Relaxed point defects in BiCs3S3 (P213)

Each is one defect in a periodic cell, named by the atoms that it adds and removes. Nearby atoms may have rearranged, and its site needn't be the most stable one. Unless it was free, the lattice is the bulk crystal's, which may come from another functional.

One S vacancy (Bi8Cs24S23, charge +2), relaxed in r2SCAN+rVV10:
55
Lattice="10.2199 10.2199 0 10.2199 0 -10.2199 0 10.2199 -10.2199" pbc="T T T"
Cs 10.924 10.811 -19.761
Bi 17.235 17.98 -18.217
S 16.481 15.355 -17.854
S 14.01 11.504 -17.576
Bi 13.92 13.986 -17.563
Cs 10.833 9.461 -16.092
Cs 19.737 15.843 -16.011
S 7.479 8.604 -15.907
Cs 14.753 9.637 -14.807
S 12.719 16.76 -14.757
Cs 14.641 19.763 -14.645
Cs 16.044 16.029 -14.465
S 15.908 12.691 -13.777
Cs 12.26 13.456 -13.228
Bi 7.908 12.306 -13.146
Bi 18.312 12.436 -13.022
S 8.777 14.68 -12.959
S 11.688 9.805 -12.858
S 8.813 4.651 -12.828
Bi 12.408 7.374 -12.61
Bi 12.424 17.543 -12.347
Cs 8.304 8.307 -12.046
S 14.818 7.636 -11.85
S 4.61 7.635 -11.583
Cs 14.692 10.913 -10.951
Cs 5.767 14.761 -10.977
Cs 4.382 10.989 -10.801
Cs 15.988 14.685 -10.831
S 7.685 11.65 -10.71
S 18.045 11.734 -10.576
S 12.819 13.803 -9.778
Cs 10.836 10.815 -9.676
S 12.881 4.026 -9.583
Cs 9.534 4.463 -9.604
Cs 9.46 14.519 -9.6
S 9.378 17.854 -8.806
S 9.733 7.721 -8.716
Cs 13.259 7.37 -8.573
Cs 3.343 6.726 -8.333
Bi 7.326 7.892 -7.951
S 6.714 5.428 -7.701
S 13.802 10.662 -7.618
Bi 13.081 13.077 -7.353
Cs 6.703 1.846 -7.005
Cs 7.291 11.92 -6.881
S 10.679 12.78 -6.645
Cs 9.689 5.642 -5.779
Cs 10.939 9.483 -5.755
S 7.667 8.552 -5.53
S 2.448 6.693 -4.838
Cs 5.775 5.752 -4.44
S 5.471 2.451 -3.581
Cs 1.918 3.254 -3.347
S 11.681 9.745 -2.403
Cs 8.28 8.343 -1.965

One S vacancy (Bi8Cs24S23, charge -2), loosely relaxed in r2SCAN+rVV10:
55
Lattice="10.2199 10.2199 0 10.2199 0 -10.2199 0 10.2199 -10.2199" pbc="T T T"
Cs 10.89 10.811 -19.916
Bi 17.67 18.258 -18.238
S 16.888 15.871 -17.939
Bi 13.1 13.097 -17.675
Cs 10.902 9.799 -16.021
Cs 19.864 15.952 -15.925
S 7.666 8.736 -15.81
S 12.74 16.745 -14.96
Cs 14.776 9.612 -14.771
Cs 14.707 19.735 -14.708
Cs 16.046 15.996 -14.643
S 15.788 12.708 -13.765
Cs 12.011 13.434 -13.235
Bi 18.213 12.422 -13.067
Bi 7.718 12.862 -12.881
S 8.715 4.629 -12.827
S 9.118 15.284 -12.781
S 11.788 9.794 -12.74
Bi 12.464 7.36 -12.492
Bi 12.374 17.423 -12.525
Cs 8.316 8.706 -12.213
S 4.593 7.556 -11.739
S 14.867 7.602 -11.698
Cs 4.411 10.934 -11.018
Cs 14.644 10.906 -10.903
Cs 15.949 14.731 -10.809
Cs 5.622 14.672 -10.711
S 17.947 11.711 -10.628
S 7.686 11.593 -10.434
S 12.695 3.553 -9.934
S 12.855 13.816 -9.697
Cs 9.488 4.379 -9.572
Cs 10.827 10.835 -9.59
Cs 9.497 14.594 -9.497
S 9.865 7.639 -8.733
S 9.9 17.943 -8.641
Cs 13.477 6.852 -8.33
Cs 3.265 7.021 -8.34
Bi 7.43 7.957 -8.05
S 6.659 5.536 -7.687
S 3.55 10.601 -7.677
S 13.828 10.57 -7.628
Bi 13.162 13.014 -7.266
Cs 6.792 12.09 -7.082
Cs 6.801 1.83 -6.825
S 10.743 12.804 -6.532
Cs 9.674 5.491 -5.793
Cs 10.944 9.465 -5.843
S 7.665 8.684 -5.628
S 2.545 6.725 -4.718
Cs 5.881 5.78 -4.315
S 5.187 2.506 -3.908
Cs 1.885 3.23 -3.225
S 11.629 9.631 -2.537
Cs 8.336 8.316 -1.876

One S vacancy (Bi8Cs24S23, charge +1, atomic moments summing to 0.6 μB), relaxed in r2SCAN+rVV10:
55
Lattice="10.2199 10.2199 0 10.2199 0 -10.2199 0 10.2199 -10.2199" pbc="T T T"
Cs 10.868 10.836 -19.898
Bi 17.618 18.293 -18.246
S 16.836 15.895 -17.962
Bi 13.402 13.154 -17.589
Cs 10.956 9.555 -16.038
Cs 19.807 15.968 -15.968
S 7.649 8.83 -15.826
S 12.718 16.773 -14.842
Cs 14.79 9.6 -14.705
Cs 14.695 19.769 -14.71
Cs 16.063 16.065 -14.639
S 15.786 12.748 -13.819
Cs 12.237 13.508 -13.182
Bi 7.932 12.387 -13.095
Bi 18.205 12.451 -13.095
S 8.751 14.784 -12.884
S 8.724 4.652 -12.847
S 11.733 9.833 -12.756
Bi 12.428 7.394 -12.486
Bi 12.429 17.549 -12.434
Cs 8.333 8.349 -12.112
S 4.627 7.602 -11.701
S 14.842 7.613 -11.727
Cs 4.393 10.911 -10.933
Cs 14.636 10.91 -10.902
Cs 5.712 14.708 -10.825
Cs 15.937 14.719 -10.83
S 7.679 11.702 -10.664
S 17.949 11.723 -10.665
S 12.784 3.635 -9.701
S 12.803 13.84 -9.725
Cs 9.482 4.424 -9.615
Cs 10.802 10.824 -9.609
Cs 9.479 14.645 -9.53
S 9.756 7.676 -8.737
S 9.827 17.964 -8.718
Cs 3.235 6.955 -8.332
Cs 13.48 7.059 -8.348
Bi 7.343 7.893 -7.975
S 6.675 5.451 -7.684
S 3.571 10.688 -7.599
S 13.755 10.68 -7.604
Bi 13.025 13.1 -7.306
Cs 6.676 1.861 -7.02
Cs 7.081 12.06 -6.982
S 10.611 12.811 -6.604
Cs 9.661 5.623 -5.777
Cs 10.925 9.483 -5.826
S 7.663 8.602 -5.557
S 2.484 6.681 -4.693
Cs 5.786 5.783 -4.388
S 5.51 2.481 -3.593
Cs 1.876 3.251 -3.275
S 11.696 9.744 -2.519
Cs 8.332 8.306 -1.898

One S vacancy (Bi8Cs24S23, charge -1, atomic moments summing to 0.5 μB), relaxed in r2SCAN+rVV10:
55
Lattice="10.2199 10.2199 0 10.2199 0 -10.2199 0 10.2199 -10.2199" pbc="T T T"
Cs 10.885 10.831 -19.901
Bi 17.656 18.295 -18.233
S 16.875 15.904 -17.966
Bi 13.109 13.104 -17.68
Cs 10.925 9.749 -16.033
Cs 19.835 15.965 -15.933
S 7.66 8.771 -15.798
S 12.731 16.771 -14.902
Cs 14.773 9.615 -14.755
Cs 16.048 16.007 -14.663
Cs 14.709 19.772 -14.7
S 15.779 12.721 -13.76
Cs 12.129 13.486 -13.252
Bi 18.207 12.428 -13.072
Bi 7.847 12.647 -12.974
S 8.708 4.636 -12.825
S 8.9 15.09 -12.813
S 11.77 9.813 -12.739
Bi 12.445 7.374 -12.476
Bi 12.413 17.486 -12.477
Cs 8.335 8.508 -12.141
S 4.621 7.576 -11.737
S 14.858 7.591 -11.704
Cs 4.41 10.918 -10.965
Cs 14.637 10.893 -10.896
Cs 5.686 14.644 -10.778
Cs 15.953 14.728 -10.803
S 17.94 11.712 -10.637
S 7.704 11.614 -10.522
S 12.732 3.553 -9.947
S 12.826 13.823 -9.738
Cs 9.514 4.372 -9.571
Cs 10.824 10.821 -9.585
Cs 9.492 14.612 -9.497
S 9.806 7.649 -8.735
S 9.877 17.954 -8.663
Cs 13.475 6.836 -8.339
Cs 3.249 7.029 -8.325
Bi 7.383 7.942 -8.008
S 6.657 5.509 -7.677
S 3.566 10.609 -7.662
S 13.811 10.641 -7.606
Bi 13.106 13.078 -7.304
Cs 6.789 12.115 -7.078
Cs 6.759 1.853 -6.909
S 10.7 12.824 -6.566
Cs 9.674 5.537 -5.793
Cs 10.936 9.484 -5.842
S 7.668 8.654 -5.588
S 2.513 6.71 -4.696
Cs 5.838 5.811 -4.355
S 5.372 2.522 -3.748
Cs 1.915 3.254 -3.229
S 11.674 9.682 -2.532
Cs 8.347 8.281 -1.865

One Cs vacancy (Bi8Cs23S24, charge -1), relaxed in r2SCAN+rVV10:
55
Lattice="10.2199 10.2199 0 10.2199 0 -10.2199 0 10.2199 -10.2199" pbc="T T T"
Cs 10.832 10.833 -19.829
Bi 17.543 18.167 -18.375
S 16.828 15.762 -17.9
Bi 13.094 13.09 -17.577
S 10.676 12.82 -16.846
S 7.534 8.81 -16.027
Cs 10.863 9.516 -16.026
Cs 19.8 16.014 -15.927
S 12.763 16.828 -14.898
Cs 14.774 9.611 -14.757
Cs 14.745 19.8 -14.647
Cs 16.152 16.154 -14.511
S 15.761 12.765 -13.836
Cs 12.156 13.463 -13.455
Bi 18.169 12.292 -13.127
Bi 7.981 12.427 -12.963
S 8.807 4.421 -12.914
S 11.889 9.94 -12.825
S 8.724 14.862 -12.792
Bi 12.415 7.486 -12.464
Bi 12.294 17.545 -12.493
S 14.848 7.644 -11.712
S 4.421 7.53 -11.628
Cs 4.423 10.86 -10.927
Cs 14.628 10.94 -10.897
Cs 16.015 14.739 -10.862
Cs 5.692 14.768 -10.833
S 17.92 11.656 -10.666
S 7.626 11.884 -10.513
S 12.819 3.595 -9.778
S 12.844 13.804 -9.791
Cs 10.733 10.731 -9.711
Cs 9.516 4.42 -9.587
Cs 9.546 14.624 -9.501
S 9.785 17.913 -8.786
S 9.94 7.619 -8.558
Cs 3.217 6.965 -8.305
Cs 13.457 6.983 -8.29
Bi 7.488 7.98 -8.027
S 6.645 5.59 -7.722
S 3.599 10.67 -7.624
S 13.813 10.658 -7.596
Bi 13.081 13.079 -7.369
Cs 6.972 1.92 -7.003
Cs 6.993 12.155 -6.984
S 10.661 12.845 -6.635
Cs 10.948 9.544 -5.819
Cs 9.611 5.687 -5.676
S 7.652 8.726 -5.592
S 2.499 6.646 -4.635
Cs 5.818 5.822 -4.406
S 5.589 2.505 -3.583
Cs 1.916 3.223 -3.255
S 11.656 9.786 -2.526
Cs 8.323 8.317 -1.909

One Bi vacancy (Bi7Cs24S24, charge -3), relaxed in r2SCAN+rVV10:
55
Lattice="10.2199 10.2199 0 10.2199 0 -10.2199 0 10.2199 -10.2199" pbc="T T T"
Cs 11.431 11.421 -19.244
Bi 17.573 18.203 -18.185
S 16.877 15.761 -17.965
S 9.97 12.685 -16.225
Cs 10.931 9.486 -15.925
Cs 19.865 15.913 -15.932
S 7.608 8.609 -15.739
S 12.702 16.88 -14.9
Cs 14.731 19.866 -14.751
Cs 14.619 9.531 -14.697
Cs 15.996 15.993 -14.667
S 15.762 12.698 -13.78
Cs 12.098 13.43 -13.656
Bi 8.205 12.586 -13.378
Bi 18.205 12.48 -13.087
S 8.807 15.037 -12.856
S 8.613 4.705 -12.829
S 11.741 9.554 -12.622
Bi 12.484 17.573 -12.456
Bi 12.58 7.066 -12.241
Cs 8.385 8.375 -12.054
S 4.709 7.608 -11.832
S 15.03 7.584 -11.635
Cs 4.523 10.931 -10.96
Cs 14.621 10.866 -10.95
S 7.825 11.742 -10.892
Cs 5.745 14.615 -10.91
Cs 15.914 14.73 -10.791
S 18.027 11.757 -10.661
S 12.683 4.208 -10.473
S 12.795 13.758 -9.831
Cs 10.79 10.792 -9.656
Cs 9.492 14.625 -9.579
Cs 9.481 4.517 -9.501
S 9.569 7.824 -8.696
S 9.782 18.024 -8.68
Cs 13.416 6.781 -8.35
Cs 3.071 6.881 -8.272
Bi 7.073 8.209 -7.856
S 4.244 9.944 -7.767
S 6.369 5.741 -7.695
S 13.76 10.636 -7.641
Bi 13.051 13.066 -7.395
Cs 6.896 1.927 -7.153
Cs 6.8 12.101 -7.013
S 10.621 12.802 -6.688
Cs 9.536 5.751 -5.824
Cs 10.874 9.495 -5.822
S 7.593 8.813 -5.403
S 2.527 6.366 -4.491
Cs 5.878 5.876 -4.347
S 5.736 2.527 -3.859
Cs 1.935 3.071 -3.332
S 11.763 9.78 -2.414
Cs 8.441 8.438 -1.784

One Bi vacancy (Bi7Cs24S24, charge -2, atomic moments summing to 0.6 μB), loosely relaxed in r2SCAN+rVV10:
55
Lattice="10.2199 10.2199 0 10.2199 0 -10.2199 0 10.2199 -10.2199" pbc="T T T"
Cs 11.151 11.346 -19.413
Bi 17.578 18.257 -18.191
S 16.912 15.81 -17.968
S 9.965 12.66 -16.301
Cs 10.879 9.501 -15.908
Cs 19.869 15.961 -15.925
S 7.583 8.66 -15.748
S 12.691 16.897 -14.871
Cs 14.622 9.542 -14.673
Cs 14.706 19.852 -14.703
Cs 15.999 16.017 -14.647
S 15.821 12.689 -13.814
Cs 12.08 13.412 -13.652
Bi 8.192 12.564 -13.333
Bi 18.262 12.483 -13.1
S 8.796 15.008 -12.876
S 8.664 4.707 -12.844
S 11.739 9.6 -12.644
Bi 12.428 17.575 -12.425
Bi 12.546 7.098 -12.289
Cs 8.31 8.481 -12.079
S 4.634 7.633 -11.757
S 14.975 7.601 -11.675
Cs 4.445 11.074 -10.984
Cs 14.658 10.868 -10.943
Cs 5.754 14.672 -10.888
S 7.785 11.809 -10.807
Cs 15.976 14.761 -10.827
S 18.06 11.762 -10.674
S 12.684 4.101 -10.449
S 12.858 13.723 -9.834
Cs 10.783 10.829 -9.691
Cs 9.545 14.691 -9.616
Cs 9.503 4.543 -9.485
S 9.442 7.896 -8.712
S 9.796 18.084 -8.686
Cs 13.459 6.745 -8.369
Cs 3.051 6.791 -8.356
S 4.745 9.676 -7.862
S 6.353 5.675 -7.655
Bi 7.004 8.127 -7.712
S 13.706 10.559 -7.637
Bi 13.077 13.009 -7.399
Cs 6.883 1.869 -7.103
Cs 7.071 12.165 -7.038
S 10.63 12.832 -6.727
Cs 9.574 5.704 -5.804
Cs 10.86 9.518 -5.772
S 7.594 8.732 -5.324
S 2.528 6.455 -4.54
Cs 5.838 5.804 -4.313
S 5.731 2.487 -3.793
Cs 1.882 3.138 -3.336
S 11.698 9.782 -2.379
Cs 8.38 8.397 -1.793

One interstitial S atom (Bi8Cs24S25, charge -2), loosely relaxed in r2SCAN+rVV10:
57
Lattice="10.2199 10.2199 0 10.2199 0 -10.2199 0 10.2199 -10.2199" pbc="T T T"
Cs 10.807 10.852 -19.812
S 16.711 15.391 -17.861
Bi 18.02 17.832 -17.829
Bi 13.201 13.209 -17.675
S 10.795 12.89 -16.873
Cs 11.012 9.542 -16.131
Cs 19.978 15.851 -15.891
S 7.755 8.956 -15.385
S 12.696 16.836 -14.799
Cs 14.729 19.79 -14.767
Cs 14.764 9.661 -14.733
Cs 16.055 16.136 -14.616
S 15.78 12.824 -13.876
Cs 12.12 13.464 -13.494
Bi 7.914 12.351 -13.231
Bi 18.24 12.613 -13.235
S 8.744 14.754 -12.917
S 8.738 4.808 -12.827
S 11.749 9.788 -12.814
Bi 12.395 7.329 -12.607
Bi 12.372 17.638 -12.39
Cs 8.369 8.322 -12.07
S 14.766 7.574 -11.85
S 4.584 7.632 -11.665
Cs 4.407 10.932 -10.953
Cs 14.663 10.924 -10.937
S 18.006 11.865 -10.861
Cs 5.798 14.747 -10.867
Cs 15.932 14.734 -10.852
S 7.719 11.632 -10.794
S 12.846 3.623 -9.904
S 12.798 13.846 -9.79
Cs 10.851 10.833 -9.677
Cs 9.48 14.581 -9.573
Cs 9.56 4.451 -9.527
S 16.6 9.024 -9.044
S 10.226 17.829 -8.951
S 9.772 7.751 -8.723
Cs 13.822 7.085 -8.405
Cs 3.319 6.986 -8.34
Bi 7.352 8.003 -8
S 6.648 5.574 -7.749
S 3.713 10.778 -7.645
S 13.729 10.794 -7.598
Bi 12.99 13.17 -7.338
Cs 6.973 1.601 -7.11
Cs 7.036 12.056 -7.019
S 10.569 12.77 -6.638
Cs 9.624 5.727 -5.755
Cs 10.938 9.474 -5.821
S 7.629 8.708 -5.574
S 2.59 6.628 -4.805
Cs 5.875 5.8 -4.437
S 5.466 2.513 -3.642
Cs 1.938 3.188 -3.203
S 11.727 9.865 -2.526
Cs 8.285 8.382 -1.62

One interstitial S atom (Bi8Cs24S25, charge -1, atomic moments summing to 0.6 μB), loosely relaxed in r2SCAN+rVV10:
57
Lattice="10.2199 10.2199 0 10.2199 0 -10.2199 0 10.2199 -10.2199" pbc="T T T"
Cs 10.812 10.847 -19.817
Bi 17.963 17.868 -17.879
S 16.826 15.497 -17.844
Bi 13.183 13.176 -17.643
S 10.778 12.874 -16.869
Cs 11.039 9.549 -16.105
Cs 19.979 15.84 -15.863
S 7.768 8.789 -15.508
S 12.713 16.841 -14.821
Cs 14.738 19.798 -14.776
Cs 14.763 9.649 -14.73
Cs 16.041 16.098 -14.582
S 15.799 12.803 -13.89
Cs 12.122 13.462 -13.487
Bi 7.95 12.385 -13.191
Bi 18.258 12.606 -13.233
S 8.738 14.786 -12.894
S 8.732 4.804 -12.808
S 11.721 9.772 -12.804
Bi 12.395 7.318 -12.61
Bi 12.413 17.615 -12.415
Cs 8.377 8.326 -12.069
S 14.763 7.581 -11.84
S 4.619 7.631 -11.687
Cs 14.634 10.953 -10.965
Cs 4.421 10.93 -10.948
S 18.004 11.831 -10.866
Cs 5.786 14.76 -10.864
S 7.725 11.664 -10.762
Cs 15.941 14.721 -10.849
S 12.859 3.622 -9.861
S 12.799 13.864 -9.783
Cs 10.861 10.828 -9.666
Cs 9.499 14.553 -9.57
Cs 9.559 4.434 -9.524
S 16.576 9.054 -9.076
S 10.113 17.817 -8.792
S 9.782 7.738 -8.736
Cs 13.716 7.119 -8.425
Cs 3.321 6.979 -8.343
Bi 7.36 7.995 -8.014
S 6.645 5.569 -7.752
S 3.694 10.749 -7.646
S 13.743 10.808 -7.6
Bi 12.99 13.183 -7.332
Cs 6.958 1.685 -7.128
Cs 7.03 12.052 -7.008
S 10.567 12.774 -6.648
Cs 9.625 5.733 -5.757
Cs 10.93 9.491 -5.824
S 7.626 8.716 -5.591
S 2.591 6.634 -4.811
Cs 5.868 5.804 -4.447
S 5.512 2.504 -3.637
Cs 1.942 3.195 -3.21
S 11.737 9.831 -2.519
Cs 8.266 8.409 -1.706

One interstitial Cs atom (Bi8Cs25S24, charge +1), relaxed in r2SCAN+rVV10:
57
Lattice="10.2199 10.2199 0 10.2199 0 -10.2199 0 10.2199 -10.2199" pbc="T T T"
Cs 10.75 10.906 -19.866
Bi 17.549 18.103 -18.253
S 17.127 15.603 -17.842
Cs 14.003 16.269 -17.458
Bi 13.034 12.821 -17.423
S 10.59 12.776 -16.761
Cs 10.811 9.485 -16.016
S 7.511 8.722 -15.873
Cs 19.913 15.967 -15.934
Cs 14.683 9.704 -14.781
Cs 14.645 19.863 -14.738
S 12.673 16.818 -14.613
Cs 16.216 16.139 -14.412
S 15.836 12.832 -13.916
Cs 12.029 13.512 -13.433
Bi 7.891 12.468 -13.146
Bi 18.236 12.506 -13.124
Bi 12.532 7.089 -12.851
S 8.7 14.861 -12.899
S 8.83 4.68 -12.801
S 11.635 9.476 -12.657
Bi 12.427 17.672 -12.246
Cs 8.235 8.42 -12.051
S 14.89 7.601 -11.986
S 4.658 7.741 -11.661
Cs 14.64 11.042 -11.11
Cs 4.309 11.042 -10.936
Cs 5.73 14.788 -10.84
Cs 15.963 14.787 -10.835
S 7.581 11.807 -10.712
S 17.884 11.784 -10.716
S 12.835 13.852 -9.867
Cs 10.628 11.141 -9.718
Cs 12.648 8.202 -9.559
Cs 9.575 14.756 -9.622
S 12.885 3.682 -9.511
Cs 9.533 4.466 -9.484
S 9.548 7.881 -8.756
S 9.735 18.013 -8.778
Cs 3.195 6.985 -8.434
Bi 7.147 8.05 -7.95
S 6.598 5.585 -7.745
S 3.449 10.449 -7.706
S 13.835 10.729 -7.717
Bi 13.126 13.158 -7.435
Cs 6.961 1.885 -7.034
Cs 7.047 12.105 -7.027
S 10.718 12.858 -6.677
Cs 9.591 5.784 -5.773
Cs 10.902 9.539 -5.847
S 7.586 8.764 -5.55
S 2.664 6.673 -5.06
Cs 5.883 5.796 -4.487
S 5.474 2.546 -3.649
Cs 1.884 3.124 -3.339
S 11.67 9.826 -2.525
Cs 8.294 8.39 -1.969

One interstitial Bi atom (Bi9Cs24S24, charge +3), relaxed in r2SCAN+rVV10:
57
Lattice="10.2199 10.2199 0 10.2199 0 -10.2199 0 10.2199 -10.2199" pbc="T T T"
Cs 10.857 10.921 -19.806
Bi 17.659 18.157 -18.242
S 17.17 15.661 -17.939
Cs 14 16.581 -17.802
Bi 13.104 12.961 -17.396
S 10.665 12.828 -16.71
Cs 19.933 15.899 -15.999
S 7.541 8.742 -15.842
Cs 10.835 9.579 -15.835
Cs 14.611 19.899 -14.854
S 12.721 16.843 -14.741
Cs 14.723 9.661 -14.646
Cs 16.162 16.088 -14.56
S 15.95 12.789 -13.914
Cs 12.047 13.6 -13.426
Bi 7.886 12.558 -13.303
Bi 18.358 12.556 -13.124
S 8.662 14.956 -12.929
S 8.889 4.763 -12.81
Bi 12.25 6.867 -12.728
Bi 12.461 17.627 -12.352
Cs 8.093 8.411 -12.108
S 11.547 9.433 -12.137
S 4.667 7.711 -11.718
S 14.447 7.504 -11.527
Cs 14.825 11.057 -11.164
Cs 4.306 10.992 -10.906
S 7.525 11.82 -10.918
Cs 5.749 14.745 -10.869
Cs 16.027 14.808 -10.881
S 18.009 11.824 -10.713
Bi 12.273 8.381 -9.842
S 12.903 13.685 -9.835
Cs 9.667 14.912 -9.716
S 12.915 3.655 -9.547
Cs 9.596 4.467 -9.488
Cs 10.252 11.311 -9.396
S 9.829 7.883 -8.785
S 9.883 18.063 -8.638
Cs 3.196 7.005 -8.415
S 13.436 10.055 -8.206
Bi 7.254 8.167 -8.032
S 6.646 5.764 -7.775
Bi 13.328 12.738 -7.587
S 3.539 10.54 -7.539
Cs 7.196 1.892 -7.058
Cs 6.855 12.192 -7.042
S 11.107 12.894 -6.526
Cs 9.64 5.807 -5.78
S 7.562 8.871 -5.655
Cs 10.857 9.529 -5.749
S 2.621 6.755 -4.864
Cs 5.895 5.931 -4.435
S 5.472 2.631 -3.84
Cs 1.968 3.035 -3.171
S 11.702 9.799 -2.501
Cs 8.441 8.431 -1.867

One interstitial Bi atom (Bi9Cs24S24, charge +2, atomic moments summing to 0.7 μB), loosely relaxed in r2SCAN+rVV10:
57
Lattice="10.2199 10.2199 0 10.2199 0 -10.2199 0 10.2199 -10.2199" pbc="T T T"
Cs 10.868 10.923 -19.796
Bi 17.606 18.209 -18.222
S 17.067 15.726 -17.934
Bi 13.142 12.979 -17.418
S 10.701 12.815 -16.725
Cs 10.892 9.511 -15.955
Cs 19.895 15.94 -15.994
S 7.577 8.744 -15.811
S 12.727 16.817 -14.726
Cs 14.672 19.869 -14.74
Cs 14.691 9.635 -14.64
Cs 16.127 16.082 -14.582
S 15.885 12.784 -13.873
Cs 12.089 13.596 -13.417
Bi 7.907 12.531 -13.204
Bi 18.308 12.538 -13.129
S 8.712 14.931 -12.896
S 8.848 4.74 -12.832
Bi 12.326 6.699 -12.791
S 11.366 9.129 -12.494
Bi 12.424 17.598 -12.34
Cs 8.004 8.366 -12.039
S 4.624 7.68 -11.694
S 14.486 7.604 -11.628
Cs 14.797 11.09 -11.032
Cs 4.309 10.984 -10.912
Cs 5.732 14.807 -10.87
Cs 16.025 14.804 -10.856
S 7.52 11.85 -10.799
S 18.017 11.819 -10.707
Bi 12.251 8.5 -10.081
S 12.913 13.745 -9.768
S 12.935 3.63 -9.578
Cs 9.63 14.895 -9.636
Cs 9.638 4.498 -9.516
Cs 10.413 11.339 -9.518
S 9.865 7.897 -8.788
S 9.818 18.072 -8.691
Cs 3.234 6.971 -8.425
Bi 7.328 8.215 -8.002
S 13.691 10.334 -7.862
S 6.709 5.802 -7.798
Cs 13.853 6.498 -7.662
S 3.598 10.565 -7.558
Bi 13.241 12.861 -7.417
Cs 7.073 1.866 -7.042
Cs 6.938 12.212 -7.016
S 10.868 12.855 -6.559
Cs 9.66 5.793 -5.782
Cs 10.939 9.512 -5.792
S 7.612 8.872 -5.597
S 2.684 6.587 -4.966
Cs 5.952 5.906 -4.464
S 5.502 2.618 -3.749
Cs 1.918 2.956 -3.28
S 11.683 9.774 -2.487
Cs 8.421 8.438 -1.877

S in place of one Cs atom (Bi8Cs23S25, charge +1), loosely relaxed in r2SCAN+rVV10:
56
Lattice="10.2199 10.2199 0 10.2199 0 -10.2199 0 10.2199 -10.2199" pbc="T T T"
S 19.378 18.792 -19.403
S 16.969 15.998 -17.968
Bi 17.079 18.481 -17.995
Bi 13.16 13.079 -17.527
S 10.764 12.873 -16.701
Cs 10.966 9.576 -16.289
Cs 19.827 15.964 -15.853
S 7.656 8.758 -15.684
S 12.842 16.766 -14.917
Cs 14.749 9.583 -14.72
Cs 16.079 15.873 -14.602
Cs 14.697 19.857 -14.627
S 16.242 12.471 -13.673
Cs 12.024 13.45 -13.447
Bi 18.663 12.29 -13.184
Bi 7.993 12.47 -13.018
S 8.972 4.456 -12.751
S 11.66 9.817 -12.846
S 8.741 14.898 -12.802
Bi 12.361 7.381 -12.57
Bi 12.498 17.488 -12.495
Cs 8.3 8.466 -12.079
S 4.713 7.553 -11.753
S 14.752 7.603 -11.739
Cs 4.146 10.905 -10.865
Cs 14.5 10.885 -10.942
Cs 16.073 14.651 -10.844
Cs 5.752 14.779 -10.801
S 17.978 11.33 -10.649
S 7.689 11.801 -10.588
S 12.91 3.661 -9.7
S 12.869 13.88 -9.747
Cs 10.834 10.823 -9.609
Cs 9.574 14.727 -9.521
Cs 9.632 4.14 -9.411
S 9.199 0.407 -9.316
S 9.832 7.599 -8.836
Cs 13.308 6.92 -8.398
Cs 3.481 7.062 -8.363
Bi 7.419 7.9 -8.122
S 6.703 5.488 -7.726
S 3.708 10.669 -7.566
S 13.925 10.732 -7.598
Bi 13.131 13.141 -7.324
Cs 7.018 11.997 -7.094
Cs 7.051 2.021 -6.762
S 10.697 12.851 -6.6
Cs 11.026 9.49 -5.885
Cs 9.672 5.757 -5.722
S 7.655 8.726 -5.733
S 2.515 6.662 -4.772
Cs 5.809 5.818 -4.429
S 5.582 2.538 -3.522
Cs 2.112 3.264 -3.171
S 11.64 9.635 -2.52
Cs 8.338 8.236 -2.317

S in place of one Cs atom (Bi8Cs23S25, charge +3), loosely relaxed in r2SCAN+rVV10:
56
Lattice="10.2199 10.2199 0 10.2199 0 -10.2199 0 10.2199 -10.2199" pbc="T T T"
Cs 10.661 10.662 -19.99
S 18.921 17.964 -18.985
Bi 16.877 18.387 -17.686
Bi 13.036 13.041 -17.626
S 16.239 15.629 -16.981
S 10.592 12.84 -16.941
Cs 10.868 9.581 -16.068
Cs 19.825 16.162 -16.052
S 7.545 8.929 -15.536
S 15.64 15.628 -15.003
S 13.657 16.226 -15.012
Cs 14.813 9.819 -14.615
Cs 14.618 19.825 -14.499
S 15.633 13.638 -14.415
Bi 18.384 12.953 -13.769
Cs 11.872 13.217 -13.512
Bi 7.925 12.408 -12.991
S 8.907 4.904 -12.915
S 8.738 14.81 -12.819
S 11.782 9.905 -12.746
S 11.68 18.958 -12.684
Bi 12.409 7.459 -12.52
Bi 12.96 16.898 -12.26
Cs 8.36 8.359 -12.089
S 14.809 7.627 -11.706
S 17.973 11.675 -11.707
S 4.907 7.545 -11.52
Cs 4.368 10.871 -10.864
Cs 14.679 10.911 -10.783
Cs 16.163 14.62 -10.841
Cs 5.825 14.816 -10.636
S 7.697 11.788 -10.544
S 12.84 3.505 -9.852
S 12.946 13.891 -9.732
Cs 9.58 4.367 -9.591
Cs 10.865 10.863 -9.574
Cs 9.664 14.678 -9.534
S 9.912 7.687 -8.656
Cs 13.217 6.914 -8.573
Cs 3.594 6.99 -8.089
Bi 7.464 7.922 -8.045
S 6.825 5.495 -7.661
S 3.503 10.597 -7.6
S 13.901 10.707 -7.5
Bi 13.166 13.15 -7.293
Cs 6.919 11.873 -7.235
Cs 6.987 2.132 -6.639
S 10.729 12.946 -6.548
Cs 10.911 9.657 -5.763
Cs 9.804 5.818 -5.635
S 7.618 8.741 -5.645
S 2.564 6.827 -4.729
Cs 5.839 5.844 -4.387
S 5.495 2.568 -3.401
Cs 2.125 3.592 -3.239
Cs 8.173 8.172 -2.056
